Relaxed structures from a DFT study of F on O's site in amorphous Ga-Zn oxide (Ga:Zn = 1:1)

They can include metastable forms and reference structures, such as a clean host or a free molecule. Learned potentials proposed many of the starting structures, and made any amorphous part.

A periodic cell (FGa36O89Zn36, charge +1), relaxed in r2SCAN:
162
Lattice="12.7133 0 0 0 12.7133 0 0 0 12.7133" pbc="T T T"
Zn 3.665 9.012 0.042
O 2.913 1.532 0.123
Zn 2.649 12.173 0.136
Ga 6.907 9.346 0.268
O 9.668 3.566 0.437
Ga 4.428 6.069 0.397
O 5.223 9.884 0.645
O 8.036 10.753 0.594
O 12.511 9.114 0.704
Ga 1.4 2.377 0.776
O 2.957 5.006 0.823
O 0.361 6.466 0.808
Zn 5.01 1.806 0.85
O 5.801 12.653 1.024
O 7.028 2.549 1.1
Zn 12.354 12.326 1.084
Ga 7.704 12.492 1.16
O 7.518 7.944 1.283
O 10.727 11.363 1.431
O 0.101 1.356 1.528
Ga 6.34 4.19 1.487
O 2.986 8.103 1.641
Zn 9.335 8.244 1.704
Zn 9.558 4.86 1.82
Zn 1.147 7.954 1.792
Ga 4.977 11.188 1.939
O 3.157 11.451 1.903
O 10.345 6.596 2.061
O 4.79 3.322 2.202
O 5.12 6.326 2.155
Ga 11.752 9.857 2.302
O 1.739 3.136 2.435
O 0.237 11.175 2.647
Ga 3.12 4.287 2.714
O 7.576 4.93 2.661
Zn 6.936 6.838 2.713
O 8.222 0.009 2.879
Ga 3.805 7.314 3.064
O 10.047 9.468 3.072
Zn 9.853 11.757 3.223
Zn 0.928 1.547 3.308
O 12.604 8.306 3.305
O 6.05 10.775 3.34
Ga 1.897 11.297 3.303
O 9.875 3.827 3.489
Ga 11.49 6.818 3.475
O 2.744 5.899 3.599
O 12.48 5.286 3.768
Ga 5.132 2.467 3.892
O 4.931 0.689 4.02
Ga 8.157 3.789 4.147
Zn 6.686 12.48 4.08
O 1.826 0.182 4.19
O 4.556 8.395 4.309
O 2.054 9.743 4.307
O 7.599 7.658 4.421
Zn 6.344 9.229 4.372
F 12.129 2.329 4.517
O 6.825 2.625 4.546
O 3.725 3.476 4.475
Ga 11.383 4.035 4.451
Zn 9.49 8.608 4.741
Zn 1.368 5.598 4.886
O 10.631 12.211 4.91
O 10.73 7.168 5.126
Zn 3.414 0.3 5.233
Zn 0.49 8.886 5.157
Ga 3.544 9.595 5.32
O 8.178 4.917 5.642
Zn 10.702 1.157 5.733
O 9.186 2.4 5.852
Ga 7.472 6.594 5.949
O 3.908 11.27 5.883
O 1.401 4.095 6.098
O 0.911 7.077 6.138
O 7.055 12.405 6.07
Zn 7.434 1.605 6.229
Ga 3.028 3.309 6.156
O 9.496 9.777 6.229
O 11.179 4.486 6.27
O 6.301 9.593 6.312
Zn 11.13 10.958 6.284
O 3 1.554 6.707
Ga 9.428 3.997 6.732
Zn 11.62 6.468 6.662
O 5.707 6.598 6.695
O 12.711 9.948 6.66
Zn 8.083 10.939 6.791
O 3.508 8.544 6.905
Zn 5.508 11.426 6.864
Zn 0 3.433 7.26
O 4.431 3.81 7.294
Ga 5.356 8.378 7.303
O 11.559 1.868 7.357
O 8.421 6.993 7.433
Ga 2.17 7.381 7.456
Ga 4.918 5.435 7.929
Zn 9.127 8.678 7.89
O 6.886 2.251 7.977
O 10.822 11.876 8.1
Zn 5.018 2.214 8.223
Zn 0.99 10.344 8.236
O 3.148 6.034 8.349
Zn 2.263 1.056 8.377
O 9.019 4.149 8.488
O 11.67 6.294 8.605
O 8.182 10.25 8.617
O 5.196 10.994 8.722
Ga 10.899 0.896 8.758
O 1.273 8.286 8.793
O 1.035 3.713 8.921
Zn 7.836 5.801 8.867
O 2.085 11.814 8.854
O 5.795 8.459 9.044
O 10.671 8.906 9.054
Ga 8.165 2.645 9.226
O 4.106 0.966 9.289
Ga 12.193 7.92 9.311
O 9.144 1.078 9.468
O 5.99 5.484 9.456
Ga 10.844 10.676 9.486
Ga 2.446 4.718 9.554
Ga 6.669 10.102 9.639
Ga 3.812 11.796 9.56
Ga 10.664 5.391 9.96
O 12.643 10.627 10.035
O 11.999 1.062 10.194
O 11.218 3.633 10.246
O 9.071 6.317 10.189
O 1.748 1.541 10.296
Ga 0.178 2.724 10.283
O 3.789 3.675 10.267
Zn 5.711 7.268 10.517
Zn 0.709 12.464 10.471
Zn 2.068 7.701 10.682
O 6.968 11.704 10.676
Ga 8.601 12.514 10.752
Ga 3.496 1.9 10.944
O 7.627 3.212 10.868
O 1.819 5.833 10.884
O 9.96 11.313 10.944
Zn 5.727 3.866 10.966
O 12.634 8.126 11.078
Zn 8.859 7.831 11.216
O 7.128 8.772 11.201
O 3.877 11.897 11.378
O 2.296 9.373 11.512
O 5.249 1.888 11.622
O 11.231 5.837 11.703
Zn 5.645 12.642 11.652
O 4.304 7.313 11.795
Ga 0.541 9.889 11.76
O 0.588 3.544 12.218
Zn 11.242 3.959 12.226
O 0.816 11.707 12.322
O 8.475 0.709 12.4
Ga 8.282 2.57 12.486
O 10.069 8.478 12.537
O 5.834 4.959 12.612
Ga 1.37 5.283 12.587
Ga 11.705 7.401 12.559
Zn 9.868 10.479 12.676

A periodic cell (FGa36O89Zn36, charge +1), relaxed in HSE06:
162
Lattice="12.7133 0 0 0 12.7133 0 0 0 12.7133" pbc="T T T"
O 2.904 1.536 0.115
Zn 3.67 8.979 0.056
Zn 2.654 12.178 0.134
Ga 6.908 9.338 0.265
O 9.667 3.557 0.43
Ga 4.439 6.053 0.409
O 5.226 9.879 0.635
O 8.032 10.745 0.585
O 12.51 9.121 0.693
Zn 5.011 1.795 0.849
Ga 1.4 2.38 0.775
O 2.96 5.009 0.832
O 0.369 6.476 0.794
O 5.803 12.642 1.018
O 7.031 2.54 1.092
Zn 12.359 12.324 1.082
Ga 7.702 12.481 1.152
O 7.521 7.94 1.281
O 10.73 11.363 1.433
O 0.105 1.357 1.522
Ga 6.345 4.17 1.492
O 2.981 8.109 1.669
Zn 9.343 8.22 1.698
Zn 9.556 4.834 1.832
Zn 1.141 7.959 1.788
Ga 4.977 11.176 1.926
O 3.162 11.45 1.901
O 10.334 6.573 2.084
O 4.798 3.313 2.207
O 5.119 6.326 2.162
Ga 11.75 9.856 2.294
O 1.753 3.128 2.431
O 0.245 11.163 2.631
Ga 3.127 4.279 2.716
O 7.57 4.918 2.662
Zn 6.939 6.829 2.707
O 8.214 12.71 2.868
Ga 3.802 7.301 3.071
O 10.059 9.447 3.058
Zn 9.866 11.79 3.218
Zn 0.921 1.549 3.304
O 12.601 8.305 3.3
O 6.037 10.762 3.331
Ga 1.898 11.294 3.294
O 9.864 3.815 3.508
Ga 11.485 6.826 3.48
O 2.754 5.883 3.605
O 12.467 5.293 3.782
Ga 5.139 2.467 3.898
O 4.934 0.697 4.023
Zn 6.675 12.462 4.071
O 1.827 0.178 4.172
Ga 8.147 3.799 4.156
O 4.54 8.385 4.317
O 2.055 9.752 4.308
O 7.588 7.653 4.425
Zn 6.323 9.22 4.38
F 12.128 2.347 4.513
O 3.736 3.475 4.476
Ga 11.371 4.044 4.458
O 6.825 2.634 4.555
Zn 9.491 8.609 4.735
Zn 1.367 5.592 4.884
O 10.653 12.223 4.904
O 10.737 7.177 5.13
Zn 3.407 0.299 5.224
Zn 0.497 8.888 5.154
Ga 3.539 9.594 5.32
O 8.175 4.923 5.647
Zn 10.714 1.166 5.734
O 9.187 2.392 5.869
O 3.905 11.268 5.872
Ga 7.463 6.598 5.955
O 1.41 4.087 6.097
O 0.92 7.074 6.14
O 7.051 12.395 6.06
Zn 7.437 1.593 6.23
Ga 3.039 3.316 6.154
O 9.491 9.786 6.217
O 11.168 4.485 6.275
O 6.287 9.59 6.317
Zn 11.125 10.965 6.288
O 0.005 9.964 6.648
O 3.025 1.564 6.708
Ga 9.419 3.992 6.732
Zn 11.633 6.463 6.657
O 5.704 6.607 6.709
Zn 8.07 10.929 6.789
O 3.503 8.546 6.903
Zn 5.498 11.424 6.858
Zn 0.006 3.438 7.263
O 4.427 3.828 7.298
Ga 5.348 8.382 7.313
O 11.576 1.864 7.364
O 8.401 7.005 7.437
Ga 2.173 7.383 7.457
Ga 4.916 5.445 7.94
Zn 9.131 8.687 7.882
O 6.873 2.21 7.983
O 10.826 11.887 8.109
Zn 5.004 2.214 8.204
Zn 0.99 10.358 8.227
Zn 2.268 1.052 8.371
O 3.145 6.039 8.354
O 8.987 4.125 8.476
O 11.673 6.313 8.609
O 8.164 10.243 8.611
O 5.197 11.023 8.723
Ga 10.899 0.904 8.762
O 1.273 8.291 8.785
O 2.087 11.822 8.85
O 1.038 3.727 8.928
Zn 7.853 5.791 8.871
O 10.691 8.931 9.02
O 5.75 8.487 9.058
Ga 8.148 2.627 9.222
O 4.097 0.977 9.293
Ga 12.195 7.94 9.298
O 9.146 1.075 9.472
O 5.994 5.5 9.455
Ga 10.857 10.687 9.488
Ga 2.449 4.725 9.562
Ga 6.658 10.11 9.633
Ga 3.809 11.81 9.557
Ga 10.692 5.415 9.975
O 12.65 10.634 10.036
O 11.999 1.079 10.193
O 11.234 3.656 10.245
O 9.09 6.315 10.188
O 1.745 1.553 10.29
Ga 0.182 2.735 10.281
O 3.788 3.679 10.268
Zn 5.707 7.278 10.519
Zn 0.706 12.477 10.474
Zn 2.048 7.708 10.669
O 6.971 11.701 10.675
Ga 8.603 12.508 10.75
Ga 3.49 1.906 10.941
O 7.621 3.189 10.866
O 1.832 5.836 10.893
O 9.959 11.307 10.939
Zn 5.727 3.86 10.98
O 12.63 8.139 11.063
Zn 8.845 7.805 11.245
O 7.127 8.759 11.203
O 3.874 11.9 11.37
O 2.295 9.358 11.532
O 5.237 1.886 11.624
Zn 5.641 12.64 11.646
O 11.236 5.845 11.715
O 4.319 7.297 11.816
Ga 0.553 9.897 11.759
O 0.594 3.551 12.225
Zn 11.242 3.963 12.223
O 0.82 11.711 12.316
O 8.474 0.7 12.397
Ga 8.285 2.559 12.482
Ga 11.72 7.414 12.546
O 10.076 8.47 12.54
O 5.838 4.946 12.628
Ga 1.379 5.285 12.591
Zn 9.866 10.479 12.678

A periodic cell (FGa36O89Zn36, charge -1), relaxed in r2SCAN:
162
Lattice="12.7133 0 0 0 12.7133 0 0 0 12.7133" pbc="T T T"
Zn 3.681 8.997 0.03
Ga 1.389 5.361 0.052
Zn 9.855 10.442 0.05
Zn 2.578 12.208 0.116
O 2.906 1.524 0.209
Ga 6.927 9.307 0.224
O 9.732 3.531 0.291
Ga 4.523 6.044 0.407
O 5.245 9.92 0.553
O 8.02 10.727 0.633
O 12.481 9.17 0.748
Zn 4.915 1.783 0.76
Ga 1.423 2.403 0.904
O 3.027 5.063 0.913
O 0.374 6.578 0.939
O 7.077 2.47 0.982
O 5.763 12.647 0.96
Ga 7.662 12.501 1.092
Zn 12.352 12.349 1.171
O 7.477 7.945 1.331
Ga 6.444 4.102 1.424
O 10.709 11.383 1.49
O 0.14 1.352 1.671
Zn 9.643 4.775 1.719
Zn 9.316 8.154 1.664
O 3.004 8.254 1.708
Zn 1.168 8.094 1.835
Ga 4.964 11.177 1.888
O 3.132 11.441 1.884
O 10.381 6.538 2.007
O 4.855 3.299 2.101
O 5.147 6.343 2.18
Ga 11.705 9.856 2.354
O 1.904 3.07 2.592
O 7.645 4.87 2.611
Ga 3.22 4.326 2.735
Zn 6.971 6.766 2.738
O 0.207 11.16 2.725
O 8.194 0.043 2.808
Ga 3.833 7.35 3.046
O 10.02 9.366 3.049
Zn 9.829 11.851 3.214
O 12.583 8.287 3.345
O 6.021 10.736 3.302
Ga 1.897 11.274 3.31
Zn 0.963 1.548 3.441
O 9.967 3.838 3.433
Ga 11.505 6.757 3.443
O 2.765 5.953 3.573
O 4.977 0.68 3.812
Ga 5.224 2.456 3.763
O 12.505 5.244 3.799
Zn 6.702 12.433 4.013
Ga 8.261 3.746 4.143
O 1.85 0.126 4.257
O 2.041 9.722 4.327
O 4.019 3.651 4.436
O 4.56 8.373 4.352
Zn 6.337 9.215 4.384
O 6.888 2.59 4.456
Ga 11.431 3.959 4.479
O 7.566 7.621 4.458
F 12.158 2.267 4.644
Zn 9.473 8.517 4.718
Zn 1.407 5.667 4.841
O 10.51 12.181 4.941
Zn 3.553 0.286 5.081
O 10.715 7.067 5.101
Zn 0.478 8.849 5.163
Ga 3.542 9.584 5.325
O 8.213 4.948 5.607
O 9.161 2.493 5.674
O 3.96 11.268 5.805
O 1.628 4.12 5.939
Zn 10.486 1.042 6.007
Ga 7.444 6.58 6.011
O 7.083 12.379 5.986
Zn 7.432 1.601 6.145
Ga 3.259 3.375 6.068
O 0.905 7.045 6.175
O 9.433 9.66 6.227
Zn 11.058 10.872 6.246
O 11.246 4.388 6.327
O 6.261 9.585 6.332
O 3.405 1.579 6.549
Ga 9.431 3.996 6.718
Zn 11.623 6.437 6.659
O 12.619 9.841 6.667
O 5.684 6.626 6.773
Zn 8.114 10.95 6.78
Zn 5.528 11.444 6.841
O 3.453 8.569 6.925
Zn 0.312 3.614 7.196
Ga 5.303 8.399 7.342
O 4.455 3.878 7.387
O 8.381 6.95 7.516
Ga 2.141 7.388 7.512
O 0.339 1.814 7.838
Zn 2.031 0.972 7.906
O 6.753 2.09 7.884
Zn 9.06 8.671 7.927
Ga 4.897 5.486 8.045
Zn 4.875 2.055 8.057
O 10.691 11.588 8.074
Zn 0.882 10.336 8.227
Ga 10.702 0.749 8.386
O 8.876 4.001 8.424
O 3.157 6.138 8.48
O 11.622 6.316 8.6
O 8.061 10.237 8.59
O 5.152 11.213 8.708
O 1.978 11.821 8.691
O 1.188 8.292 8.818
O 0.947 4.086 9.007
Zn 7.884 5.68 8.957
Ga 8.041 2.47 9.141
O 5.579 8.58 9.118
O 3.696 1.097 9.2
O 10.482 8.8 9.314
O 8.947 0.885 9.377
Ga 12.117 7.905 9.376
O 6.006 5.529 9.532
Ga 3.65 11.919 9.473
Ga 6.549 10.161 9.616
Ga 10.806 10.619 9.582
Ga 0.038 2.487 9.671
Ga 2.403 4.837 9.722
O 11.697 0.882 9.943
Ga 10.758 5.333 10.016
O 12.611 10.602 10.068
O 11.233 3.556 10.188
O 9.14 6.206 10.255
O 3.699 3.743 10.402
Zn 0.52 12.545 10.482
O 1.433 1.625 10.641
Zn 5.809 7.298 10.551
Zn 1.985 7.778 10.704
Ga 8.546 12.427 10.739
O 7.557 3.112 10.783
O 6.895 11.616 10.771
Ga 3.266 1.951 10.913
Zn 5.663 3.783 10.967
Zn 9.032 7.937 10.986
O 9.867 11.198 11.007
O 1.908 5.954 11.094
O 12.605 8.139 11.129
O 7.21 8.721 11.161
O 3.74 11.922 11.297
O 5.1 1.835 11.51
O 2.259 9.413 11.573
Zn 5.519 12.614 11.596
O 11.379 5.775 11.722
Ga 0.501 9.925 11.813
O 4.437 7.347 11.879
Zn 11.43 3.816 12.169
O 0.727 11.745 12.346
O 8.505 0.661 12.357
Ga 8.337 2.528 12.371
O 10.078 8.438 12.537
O 0.602 3.708 12.628
O 5.894 4.919 12.593
Ga 11.703 7.365 12.615

A periodic cell (FGa36O89Zn36, charge -1), relaxed in HSE06:
162
Lattice="12.7133 0 0 0 12.7133 0 0 0 12.7133" pbc="T T T"
Zn 3.683 8.968 0.049
Ga 1.395 5.358 0.051
Zn 9.85 10.444 0.053
Zn 2.586 12.209 0.112
O 2.892 1.525 0.205
Ga 6.923 9.296 0.237
O 9.733 3.518 0.286
Ga 4.527 6.03 0.418
O 5.244 9.908 0.559
O 8.014 10.72 0.624
O 12.477 9.175 0.735
Zn 4.906 1.773 0.762
Ga 1.416 2.403 0.907
O 3.027 5.062 0.918
O 0.38 6.587 0.914
O 7.078 2.463 0.976
O 5.76 12.635 0.958
Ga 7.656 12.489 1.088
Zn 12.356 12.34 1.184
O 7.483 7.937 1.338
Ga 6.446 4.085 1.431
O 10.707 11.381 1.503
O 0.138 1.35 1.67
Zn 9.642 4.742 1.735
Zn 9.327 8.118 1.661
O 2.998 8.245 1.729
Zn 1.16 8.092 1.83
Ga 4.963 11.166 1.885
O 3.135 11.435 1.884
O 10.374 6.504 2.03
O 4.859 3.289 2.105
O 5.146 6.341 2.184
Ga 11.701 9.848 2.348
O 1.909 3.063 2.587
O 7.639 4.853 2.618
Ga 3.22 4.317 2.734
Zn 6.973 6.752 2.738
O 0.212 11.14 2.718
O 8.184 0.043 2.798
O 10.041 9.321 3.035
Ga 3.831 7.336 3.052
Zn 9.849 11.923 3.211
O 12.588 8.281 3.342
O 6.021 10.728 3.295
Ga 1.898 11.268 3.305
Zn 0.955 1.548 3.439
O 9.957 3.815 3.449
Ga 11.496 6.769 3.45
O 2.774 5.937 3.577
O 4.978 0.688 3.818
Ga 5.227 2.457 3.768
O 12.489 5.253 3.814
Zn 6.693 12.424 4.009
O 1.853 0.122 4.237
Ga 8.255 3.745 4.161
O 2.046 9.73 4.332
O 4.017 3.643 4.431
O 4.551 8.367 4.352
Zn 6.323 9.21 4.391
O 6.879 2.599 4.469
Ga 11.419 3.97 4.485
O 7.561 7.616 4.462
F 12.164 2.289 4.644
Zn 9.472 8.522 4.719
Zn 1.404 5.662 4.837
O 10.542 12.207 4.934
Zn 3.546 0.286 5.077
O 10.72 7.079 5.109
Zn 0.487 8.852 5.161
Ga 3.543 9.582 5.324
O 8.215 4.952 5.615
O 9.146 2.496 5.678
O 3.973 11.264 5.779
O 1.638 4.124 5.942
Zn 10.498 1.062 6.009
Ga 7.442 6.582 6.012
O 7.088 12.379 5.981
Ga 3.265 3.38 6.063
Zn 7.421 1.601 6.156
O 0.919 7.046 6.176
O 9.436 9.682 6.214
O 11.235 4.386 6.329
O 6.253 9.579 6.335
Zn 11.064 10.892 6.254
O 3.402 1.589 6.542
Ga 9.425 3.987 6.723
Zn 11.636 6.43 6.653
O 12.629 9.862 6.654
O 5.685 6.631 6.78
Zn 8.134 10.972 6.79
Zn 5.53 11.435 6.826
O 3.458 8.568 6.922
Zn 0.326 3.61 7.193
Ga 5.303 8.399 7.348
O 4.455 3.892 7.378
O 8.367 6.969 7.514
Ga 2.149 7.39 7.51
O 0.344 1.818 7.845
Zn 2.027 0.957 7.891
O 6.74 2.073 7.897
Zn 9.072 8.685 7.916
Ga 4.898 5.492 8.046
Zn 4.859 2.069 8.054
O 10.686 11.609 8.083
Zn 0.891 10.348 8.216
Ga 10.684 0.766 8.402
O 8.851 3.987 8.416
O 3.159 6.14 8.48
O 11.635 6.326 8.598
O 8.053 10.239 8.585
O 2.021 11.809 8.628
O 5.161 11.243 8.7
O 1.197 8.296 8.81
Zn 7.89 5.681 8.947
O 0.963 4.087 9.003
Ga 8.025 2.462 9.145
O 5.568 8.606 9.122
O 3.689 1.106 9.203
O 10.525 8.829 9.255
O 8.933 0.883 9.392
Ga 12.126 7.92 9.354
O 6.007 5.549 9.524
Ga 3.652 11.931 9.458
Ga 6.538 10.184 9.592
Ga 10.823 10.629 9.579
Ga 0.045 2.496 9.662
Ga 2.408 4.84 9.725
O 11.681 0.913 9.952
Ga 10.782 5.351 10.011
O 12.626 10.631 10.07
O 11.253 3.579 10.177
O 9.156 6.204 10.236
O 3.699 3.74 10.4
Zn 0.472 12.575 10.534
O 1.427 1.63 10.641
Zn 5.79 7.312 10.55
Zn 1.974 7.779 10.695
Ga 8.547 12.414 10.744
O 7.551 3.097 10.788
O 6.896 11.607 10.771
Ga 3.261 1.949 10.909
Zn 5.66 3.772 10.988
O 9.877 11.197 11.004
O 1.91 5.952 11.095
Zn 8.986 7.873 11.061
O 12.604 8.158 11.108
O 7.2 8.691 11.187
O 3.733 11.922 11.279
O 5.086 1.827 11.516
O 2.259 9.397 11.594
Zn 5.511 12.604 11.595
O 11.376 5.789 11.718
Ga 0.513 9.931 11.808
O 4.432 7.327 11.892
Zn 11.427 3.826 12.156
O 8.499 0.65 12.359
Ga 8.339 2.516 12.371
O 0.728 11.744 12.357
O 10.087 8.429 12.542
O 0.597 3.714 12.645
O 5.893 4.907 12.609
Ga 11.721 7.379 12.591

A periodic cell (Ga36O90Zn36), relaxed in r2SCAN:
162
Lattice="12.7133 0 0 0 12.7133 0 0 0 12.7133" pbc="T T T"
Zn 3.673 9.018 0.05
O 2.825 1.522 0.085
Zn 2.639 12.171 0.144
Ga 6.921 9.371 0.268
O 9.746 3.556 0.361
Ga 4.487 6.067 0.421
O 5.233 9.903 0.633
O 8.039 10.783 0.6
O 12.518 9.137 0.718
Zn 4.925 1.797 0.836
Ga 1.397 2.391 0.928
O 3.026 5.033 0.903
O 0.399 6.539 0.865
O 7.112 2.508 1.048
O 5.776 12.673 1.011
Ga 7.682 12.546 1.119
Zn 12.357 12.368 1.17
O 7.525 7.965 1.285
Ga 6.412 4.129 1.425
O 10.745 11.338 1.419
O 0.102 1.371 1.683
O 2.998 8.198 1.695
Zn 9.351 8.206 1.694
Zn 9.672 4.801 1.775
Zn 1.165 8.024 1.835
Ga 4.983 11.192 1.936
O 3.163 11.463 1.917
O 10.341 6.568 2.094
O 4.875 3.289 2.185
O 5.146 6.366 2.173
Ga 11.752 9.858 2.314
O 1.908 3.052 2.581
O 7.605 4.946 2.597
Zn 6.955 6.848 2.709
O 0.231 11.169 2.698
O 8.218 0.015 2.841
Ga 3.215 4.295 2.768
Ga 3.823 7.342 3.068
O 10.022 9.456 3.068
Zn 9.749 11.61 3.158
O 12.581 8.308 3.328
O 6.069 10.753 3.325
Ga 1.902 11.316 3.327
Zn 0.82 1.619 3.539
O 9.905 3.811 3.51
Ga 11.494 6.789 3.501
O 2.785 5.922 3.608
O 12.49 5.273 3.778
Ga 5.273 2.473 3.885
O 4.999 0.71 4.012
Ga 8.168 3.889 4.072
Zn 6.719 12.45 4.067
O 1.865 0.184 4.216
O 4.566 8.397 4.341
O 2.047 9.744 4.326
Ga 11.479 3.921 4.447
O 7.597 7.621 4.447
Zn 6.348 9.219 4.391
O 6.993 2.582 4.513
O 3.979 3.598 4.509
Zn 9.485 8.577 4.746
O 12.184 2.287 4.77
Zn 1.382 5.651 4.855
O 10.511 12.088 4.855
O 10.741 7.165 5.147
Zn 3.473 0.317 5.198
Zn 0.478 8.886 5.171
Zn 10.723 1.158 5.257
Ga 3.541 9.599 5.331
O 8.205 4.88 5.647
O 3.956 11.277 5.838
O 1.556 4.126 6.001
Ga 7.477 6.561 5.986
O 7.081 12.368 6.044
Ga 3.173 3.361 6.133
Zn 7.538 1.546 6.231
O 9.367 2.209 6.158
O 0.915 7.08 6.159
O 9.484 9.726 6.246
O 11.199 4.487 6.284
O 6.312 9.58 6.329
Zn 11.097 10.936 6.267
O 3.177 1.589 6.707
Ga 9.474 3.951 6.735
Zn 11.614 6.44 6.686
O 5.715 6.596 6.74
O 12.684 9.949 6.666
Zn 8.09 10.913 6.79
O 3.506 8.557 6.918
Zn 5.525 11.426 6.864
Zn 0.12 3.434 7.031
Ga 5.353 8.379 7.32
O 4.472 3.846 7.368
O 8.423 6.963 7.468
Ga 2.175 7.385 7.479
O 6.822 2.146 7.933
Zn 9.114 8.658 7.918
O 12.059 1.943 7.96
Ga 4.914 5.466 8.009
Zn 4.952 2.122 8.138
O 10.807 11.857 8.071
Zn 0.979 10.354 8.23
Zn 2.218 1.01 8.281
O 3.159 6.087 8.425
O 8.935 4.101 8.457
O 11.664 6.314 8.634
O 8.157 10.238 8.621
O 5.197 11.04 8.72
O 2.11 11.792 8.746
Ga 10.85 0.828 8.799
O 1.036 3.861 8.824
O 1.268 8.307 8.803
Zn 7.858 5.75 8.906
O 10.677 8.919 9.047
O 5.741 8.486 9.074
Ga 8.091 2.594 9.17
O 4.03 0.979 9.324
Ga 12.195 7.935 9.312
O 9.07 1.023 9.403
O 6.002 5.5 9.518
Ga 10.862 10.68 9.484
Ga 2.389 4.759 9.618
Ga 6.643 10.115 9.643
Ga 3.775 11.801 9.551
Ga 12.678 2.594 9.747
Ga 10.711 5.42 10.031
O 1.606 1.55 10.147
O 12.654 10.678 10.051
O 9.093 6.309 10.216
O 3.719 3.706 10.333
O 11.214 3.659 10.252
O 11.768 0.991 10.395
Zn 5.737 7.278 10.546
Zn 0.588 12.549 10.578
Zn 2.039 7.719 10.708
O 6.933 11.698 10.701
Ga 8.578 12.488 10.732
O 7.588 3.154 10.829
Ga 3.363 1.933 10.917
O 9.906 11.253 10.915
Zn 5.683 3.824 10.97
O 1.831 5.87 10.982
O 12.619 8.163 11.082
Zn 8.87 7.83 11.231
O 7.145 8.775 11.206
O 3.847 11.856 11.373
O 2.287 9.384 11.537
O 5.154 1.897 11.624
Zn 5.588 12.675 11.616
O 11.258 5.83 11.769
O 4.351 7.331 11.846
Ga 0.537 9.919 11.78
Zn 11.416 3.88 12.221
O 8.51 0.7 12.362
Ga 8.354 2.567 12.421
O 0.792 11.724 12.375
O 0.624 3.645 12.517
O 5.873 4.951 12.6
Ga 11.74 7.408 12.578
O 10.085 8.474 12.55
Ga 1.414 5.31 12.705
Zn 9.868 10.48 12.671
